Relaxed crystal structures

BaBe(BF4)F3 (P21), relaxed in r2SCAN:
{"group": "P2_1", "cell": {"a": 5.144, "b": 4.537, "c": 11.111, "beta": 92.32}, "sites": [["Ba", "2a", 0.2669, 0, 0.7539], ["Be", "2a", 0.8335, 0.0763, 0.9923], ["B", "2a", 0.7515, 0.5911, 0.6099], ["F", "2a", 0.7182, 0.0098, 0.8686], ["F", "2a", 0.2994, 0.488, 0.8938], ["F", "2a", 0.1135, 0.9217, 0.9945], ["F", "2a", 0.7603, 0.4995, 0.4916], ["F", "2a", 0.7517, 0.8983, 0.6195], ["F", "2a", 0.5239, 0.4858, 0.662], ["F", "2a", 0.9718, 0.4854, 0.6771]]}

LiBaAlF6 (P-31c), relaxed in r2SCAN:
{"group": "P-31c", "cell": {"a": 5.137, "c": 10.998}, "sites": [["Ba", "2b", 0, 0, 0], ["Li", "2c", "1/3", "2/3", 0.25], ["Al", "2d", "2/3", "1/3", 0.25], ["F", "12i", 0.3966, 0.0299, 0.1547]]}

BaMg(BF4)F3 (R-3), relaxed in r2SCAN:
{"group": "R-3", "cell": {"a": 5.265, "c": 34.282}, "sites": [["Ba", "6c", 0, 0, 0.0819], ["Mg", "6c", 0, 0, 0.3334], ["B", "6c", 0, 0, 0.202], ["F", "6c", 0, 0, 0.1617], ["F", "18f", 0.3731, 0.0001, 0.0319], ["F", "18f", 0.5226, 0.0449, 0.1166]]}
